Relaxed surfaces of Ti3N2Sn2 (R-3m)

Miller indices refer to the conventional cell with roughly a = 3.1 Å, c = 36.0 Å. A slab's termination, or an adsorbate's site, needn't be the most stable one. Unless it was free, the lattice is the bulk crystal's, which may come from another functional.

A (0001) slab (2 N, 2 Sn and 3 Ti atoms), relaxed in r2SCAN:
7
Lattice="3.0876 0 0 -1.5438 2.6739 0 0 0 24.2148" pbc="T T F"
Sn 0 0 7.345
Ti 0 1.783 9.845
N 1.544 0.891 10.873
Ti 0 0 12.107
N 0 1.783 13.342
Ti 1.544 0.891 14.37
Sn 0 0 16.869

A (0001) slab with H added as an adsorbate (1 H, 8 N, 8 Sn and 12 Ti atoms), relaxed in r2SCAN with the first 16 atoms held:
29
Lattice="6.1751 0 0 -3.0876 5.3478 0 0 0 24.2148" pbc="T T F"
Sn 0 0 6.095
Sn 3.088 0 6.095
Sn -1.544 2.674 6.095
Sn 1.544 2.674 6.095
Ti 0 1.783 8.595
Ti 3.088 1.783 8.595
Ti -1.544 4.457 8.595
Ti 1.544 4.457 8.595
N 1.544 0.891 9.623
N 4.631 0.891 9.623
N 0 3.565 9.623
N 3.088 3.565 9.623
Ti 0 0 10.857
Ti 3.088 0 10.857
Ti -1.544 2.674 10.857
Ti 1.544 2.674 10.857
N 0 1.773 12.097
N 3.088 1.783 12.075
N -1.552 4.461 12.097
N 1.552 4.461 12.097
Ti 0 3.565 13.097
Ti 1.561 0.901 13.152
Ti 4.614 0.901 13.152
Ti 3.088 3.546 13.152
Sn 0 0 15.418
Sn -1.535 2.679 15.6
Sn 1.535 2.679 15.6
Sn 0 5.338 15.6
H 0 0 17.122

A (0001) slab with H added as an adsorbate (1 H, 8 N, 8 Sn and 12 Ti atoms), relaxed in r2SCAN with the first 16 atoms held:
29
Lattice="6.1751 0 0 -3.0876 5.3478 0 0 0 24.2148" pbc="T T F"
Sn 0 0 6.095
Sn 3.088 0 6.095
Sn -1.544 2.674 6.095
Sn 1.544 2.674 6.095
Ti 0 1.783 8.595
Ti 3.088 1.783 8.595
Ti -1.544 4.457 8.595
Ti 1.544 4.457 8.595
N 1.544 0.891 9.623
N 4.631 0.891 9.623
N 0 3.565 9.623
N 3.088 3.565 9.623
Ti 0 0 10.857
Ti 3.088 0 10.857
Ti -1.544 2.674 10.857
Ti 1.544 2.674 10.857
N 0.008 1.787 12.094
N 3.084 1.787 12.088
N -1.551 4.453 12.096
N 1.546 4.451 12.088
Ti 1.547 0.885 13.142
Ti 4.628 0.89 13.096
Ti -0.004 3.571 13.142
Ti 3.074 3.558 13.154
Sn 0.005 0.026 15.554
Sn 3.176 0.051 15.628
Sn -1.519 2.666 15.554
Sn 1.538 2.671 15.577
H -1.937 4.23 16.694
